Relaxed point defects in Hf2AlN (P63/mmc)

Each is one defect in a periodic cell, named by the atoms that it adds and removes. Nearby atoms may have rearranged, and its site needn't be the most stable one. Unless it was free, the lattice is the bulk crystal's, which may come from another functional.

Cu in place of one Hf atom (Al18CuHf35N18), relaxed in r2SCAN:
72
Lattice="-9.5523 0 0 4.7761 -8.2725 0 0 0 14.2382" pbc="T T T"
Hf -3.186 -7.352 1.273
Hf 0 -7.355 1.278
Hf 3.186 -7.352 1.273
Hf -4.776 -4.598 1.273
Hf -1.596 -4.598 1.272
Hf 1.596 -4.598 1.272
Hf -6.366 -1.837 1.278
Hf -3.186 -1.837 1.278
Hf 0 -1.833 1.272
Al 0 -3.677 3.521
Al -4.776 -6.434 3.564
Al -1.607 -6.445 3.56
Al 1.607 -6.445 3.56
Al -6.351 -3.684 3.56
Al -3.201 -3.684 3.56
Al -7.958 -0.9 3.56
Al -4.776 -0.919 3.557
Al -1.594 -0.9 3.56
Hf 0 -7.351 5.839
Hf -1.568 -4.582 5.808
Hf 1.568 -4.582 5.808
Hf 0 -1.866 5.808
Hf -6.371 -1.84 5.839
Hf -3.182 -1.84 5.839
Hf -3.213 -7.336 5.871
Hf 3.213 -7.336 5.871
Hf -4.776 -4.63 5.871
N -1.607 -8.264 7.121
N 1.607 -8.264 7.121
N -3.128 -5.483 7.063
N 0 -5.519 7.112
N 3.128 -5.483 7.063
N -7.957 -2.756 7.112
N -4.776 -2.774 7.121
N -1.595 -2.756 7.112
N 0 -0.065 7.063
Hf -1.636 -6.418 8.365
Hf 1.636 -6.418 8.365
Hf -6.361 -3.723 8.365
Hf -3.192 -3.723 8.365
Hf 0 -3.677 8.378
Hf -7.996 -0.89 8.365
Hf -4.776 -0.919 8.373
Hf -1.556 -0.89 8.365
Cu -4.776 -6.434 9.092
Al -3.13 -7.385 10.687
Al 3.13 -7.385 10.687
Al 0 -7.349 10.658
Al -1.583 -4.591 10.67
Al 1.583 -4.591 10.67
Al -4.776 -4.533 10.687
Al -6.372 -1.84 10.658
Al -3.181 -1.84 10.658
Al 0 -1.848 10.67
Hf -4.776 -0.919 12.938
Hf -4.776 -6.434 12.97
Hf -1.59 -6.434 12.952
Hf 1.59 -6.434 12.952
Hf -6.369 -3.675 12.952
Hf -3.183 -3.675 12.952
Hf 0 -3.677 12.953
Hf -7.959 -0.921 12.952
Hf -1.593 -0.921 12.952
N -3.18 -5.513 14.226
N 0 -5.514 14.236
N 3.18 -5.513 14.226
N -4.776 -2.753 14.234
N -1.591 -2.758 14.236
N 1.591 -2.758 14.236
N -6.364 -0.002 14.234
N -3.188 -0.002 14.234
N 0 -0.005 14.226

Cu in place of one Al atom (Al17CuHf36N18), relaxed in r2SCAN:
72
Lattice="-9.5523 0 0 4.7761 -8.2725 0 0 0 14.2382" pbc="T T T"
N -1.592 -8.269 0.018
N 1.599 -8.269 0.018
N -3.175 -5.51 0.013
N 0.003 -5.514 0.001
N 3.182 -5.51 0.013
N -7.956 -2.755 0.001
N -4.773 -2.76 0.018
N -1.59 -2.755 0.001
N 0.003 -0.005 0.013
Hf -3.194 -7.344 1.283
Hf 0.003 -7.348 1.289
Hf 3.2 -7.344 1.283
Hf -4.773 -4.609 1.283
Hf -1.584 -4.591 1.277
Hf 1.591 -4.591 1.277
Hf -6.368 -1.838 1.289
Hf -3.177 -1.838 1.289
Hf 0.003 -1.841 1.277
Cu -4.773 -6.433 3.561
Al -1.618 -6.419 3.561
Al 1.625 -6.419 3.561
Al -6.362 -3.706 3.561
Al -3.183 -3.707 3.561
Al 0.003 -3.675 3.561
Al -7.983 -0.899 3.561
Al -4.773 -0.917 3.561
Al -1.562 -0.898 3.561
Hf -3.193 -7.344 5.838
Hf 0.004 -7.347 5.833
Hf 3.201 -7.344 5.838
Hf -4.773 -4.609 5.838
Hf -1.584 -4.591 5.844
Hf 1.591 -4.591 5.844
Hf -6.368 -1.838 5.833
Hf -3.177 -1.838 5.833
Hf 0.004 -1.841 5.844
N -1.592 -8.268 7.103
N 1.599 -8.268 7.104
N -3.175 -5.51 7.109
N 0.004 -5.514 7.121
N 3.182 -5.51 7.109
N -7.956 -2.755 7.121
N -4.773 -2.76 7.103
N -1.59 -2.755 7.121
N 0.004 -0.005 7.109
Hf -4.773 -6.432 8.388
Hf -1.59 -6.434 8.397
Hf 1.597 -6.434 8.397
Hf -6.362 -3.675 8.397
Hf -3.183 -3.675 8.397
Hf 0.004 -3.675 8.401
Hf -7.955 -0.915 8.397
Hf -4.773 -0.917 8.388
Hf -1.59 -0.915 8.397
Al 0.003 -7.351 10.68
Al -3.188 -7.347 10.68
Al 3.195 -7.347 10.68
Al -4.773 -4.602 10.68
Al -1.59 -4.595 10.68
Al 1.597 -4.595 10.68
Al -6.365 -1.837 10.68
Al -3.18 -1.837 10.68
Al 0.003 -1.835 10.68
Hf -4.773 -6.432 12.972
Hf -1.59 -6.434 12.963
Hf 1.597 -6.434 12.963
Hf -6.362 -3.675 12.963
Hf -3.183 -3.675 12.963
Hf 0.003 -3.675 12.959
Hf -7.956 -0.915 12.963
Hf -4.773 -0.917 12.971
Hf -1.59 -0.915 12.963

Cu in place of one N atom (Al18CuHf36N17), relaxed in r2SCAN:
72
Lattice="-9.5523 0 0 4.7761 -8.2725 0 0 0 14.2382" pbc="T T T"
N -3.167 -5.485 0
N 3.167 -5.485 0
N -4.776 -2.758 0.031
N -1.609 -2.788 0
N 1.609 -2.788 0
N -6.333 0 0
N -3.219 0 0
Cu 0 0 0
Hf 0 -7.34 1.288
Hf -4.776 -4.608 1.265
Hf -1.58 -4.603 1.288
Hf 1.58 -4.603 1.288
Hf -6.379 -1.832 1.265
Hf -3.174 -1.832 1.265
Hf -3.051 -7.276 1.356
Hf 3.051 -7.276 1.356
Hf 0 -1.992 1.356
Al -4.776 -6.412 3.579
Al -1.546 -6.408 3.601
Al 1.546 -6.408 3.601
Al -6.37 -3.678 3.56
Al -3.182 -3.678 3.56
Al 0 -3.73 3.601
Al -7.941 -0.93 3.579
Al -4.776 -0.917 3.56
Al -1.612 -0.93 3.579
Hf -3.186 -7.354 5.834
Hf 3.186 -7.354 5.834
Hf 0 -1.837 5.834
Hf 0 -7.355 5.854
Hf -4.776 -4.594 5.852
Hf -1.594 -4.595 5.854
Hf 1.594 -4.595 5.854
Hf -6.367 -1.839 5.852
Hf -3.185 -1.839 5.852
N -3.187 -5.521 7.119
N 0 -5.515 7.117
N 3.187 -5.521 7.119
N -4.776 -2.758 7.121
N -1.589 -2.752 7.119
N 1.589 -2.752 7.119
N -6.375 0 7.119
N -3.178 0 7.119
N 0 0 7.119
Hf -4.776 -6.436 8.404
Hf -1.591 -6.433 8.387
Hf 1.591 -6.433 8.387
Hf -6.37 -3.678 8.384
Hf -3.182 -3.678 8.384
Hf 0 -3.678 8.387
Hf -7.962 -0.918 8.404
Hf -4.776 -0.917 8.384
Hf -1.591 -0.918 8.404
Al -4.776 -4.543 10.637
Al -6.322 -1.865 10.637
Al -3.23 -1.865 10.637
Al 0 -7.355 10.678
Al -3.165 -7.342 10.659
Al 3.165 -7.342 10.659
Al -1.594 -4.595 10.678
Al 1.594 -4.595 10.678
Al 0 -1.861 10.659
Hf -4.776 -6.28 12.882
Hf -6.356 -3.67 12.95
Hf -3.196 -3.67 12.95
Hf -7.827 -0.996 12.882
Hf -1.725 -0.996 12.882
Hf -4.776 -0.933 12.95
Hf -1.602 -6.44 12.973
Hf 1.602 -6.44 12.973
Hf 0 -3.665 12.973
N 0 -5.515 14.208
